Relaxed structures: I-42d ZnSnSb2(100) on Fm-3m MgSe(100)

2 cells of ZnSnSb2(100) on 10 of MgSe(100), with [001] along [01-2]; the film is strained by −3.1% and −3.4% in the plane and +3.4% along its normal. The learned potential PET-MAD placed the film on the substrate, for up to three pairs of terminations. DFT then relaxed up to 6 Å on each side of the interface, with the rest of the substrate held and the rest of the film rigid, and the same atoms of each slab alone.

The strained slab of I-42d ZnSnSb2(100) alone (56 Sb, 28 Sn and 28 Zn atoms), relaxed in r2SCAN+rVV10:
112
Lattice="3.8544 11.5633 0 -11.5633 3.8544 0 0 0 36" pbc="T T F"
Sb -3 1.341 6.526
Sb -8.781 3.27 6.528
Sb -4.176 3.99 6.585
Sb -9.959 5.918 6.587
Sn -0.76 1.717 8.28
Sn -6.54 3.644 8.28
Sn -2.327 5.456 8.296
Sn -8.108 7.383 8.296
Zn -0.358 11.613 8.423
Zn -6.14 13.541 8.424
Zn 0.01 6.755 8.706
Zn -5.771 8.682 8.706
Sb -0.046 9.246 9.579
Sb -5.827 11.173 9.579
Sb -3.97 7.191 9.826
Sb -9.752 9.118 9.826
Sb -1.864 13.069 9.904
Sb -7.647 14.997 9.905
Sb -1.851 3.46 10.188
Sb -7.632 5.388 10.188
Zn -3.877 2.469 11.483
Zn -9.659 4.396 11.483
Sn -1.969 8.308 11.461
Sn 1.866 10.139 11.491
Sn -7.751 10.236 11.461
Sn -3.915 12.066 11.491
Zn 0.074 4.424 11.56
Zn -5.708 6.351 11.56
Sb -4.798 4.422 12.96
Sb -10.58 6.349 12.96
Sb -0.777 6.294 13.122
Sb -6.559 8.222 13.122
Sb 0.815 12.186 13.124
Sb -4.967 14.114 13.124
Sb -2.873 10.204 13.286
Sb -8.655 12.131 13.286
Sn -0.944 1.534 14.747
Sn -6.725 3.461 14.747
Sn -2.871 5.385 14.747
Sn -8.653 7.313 14.747
Zn 0.981 7.309 14.747
Zn -4.8 9.236 14.747
Zn -0.945 11.17 14.749
Zn -6.726 13.097 14.749
Sb 0.02 9.24 16.21
Sb -5.762 11.168 16.21
Sb 1.778 5.441 16.374
Sb -4.003 7.369 16.374
Sb -1.741 13.04 16.372
Sb -7.523 14.967 16.372
Sb -1.909 3.459 16.535
Sb -7.691 5.386 16.535
Zn -3.837 2.491 17.997
Zn -9.618 4.418 17.997
Zn 0.019 4.425 17.998
Zn -5.763 6.352 17.998
Sn -1.907 8.279 17.996
Sn -7.689 10.206 17.996
Sn 1.947 10.203 17.997
Sn -3.835 12.131 17.997
Sb -4.798 4.422 19.46
Sb -10.58 6.349 19.46
Sb -0.777 6.294 19.622
Sb -6.559 8.222 19.622
Sb 0.815 12.186 19.624
Sb -4.967 14.114 19.624
Sb -2.873 10.204 19.785
Sb -8.655 12.131 19.785
Sn -0.944 1.534 21.246
Sn -6.725 3.461 21.246
Sn -2.871 5.385 21.247
Sn -8.653 7.313 21.247
Zn 0.981 7.309 21.247
Zn -4.8 9.236 21.247
Zn -0.945 11.17 21.248
Zn -6.726 13.097 21.248
Sb 0.02 9.24 22.71
Sb -5.762 11.168 22.71
Sb 1.778 5.441 22.873
Sb -4.003 7.369 22.873
Sb -1.741 13.04 22.872
Sb -7.523 14.967 22.872
Sb -1.909 3.459 23.035
Sb -7.691 5.386 23.035
Zn -0.019 4.445 24.443
Zn -5.8 6.372 24.443
Zn -3.81 2.438 24.506
Zn -9.592 4.365 24.506
Sn -1.853 8.267 24.543
Sn 1.973 10.112 24.503
Sn -7.635 10.194 24.543
Sn -3.809 12.039 24.503
Sb -4.846 4.444 25.805
Sb -10.628 6.371 25.805
Sb 0.945 12.137 26.096
Sb -4.837 14.065 26.096
Sb -0.918 6.167 26.169
Sb -6.7 8.095 26.169
Sb -2.811 10.186 26.418
Sb -8.593 12.113 26.418
Zn 1.431 6.279 27.288
Zn -4.35 8.206 27.288
Zn -1.111 11.861 27.607
Zn -6.893 13.788 27.607
Sn -0.967 1.79 27.73
Sn -6.749 3.717 27.73
Sn -3.281 5.758 27.701
Sn -9.062 7.685 27.701
Sb -2.647 3.48 29.429
Sb -8.429 5.407 29.429
Sb -5.201 2.073 29.491
Sb -10.983 4 29.491
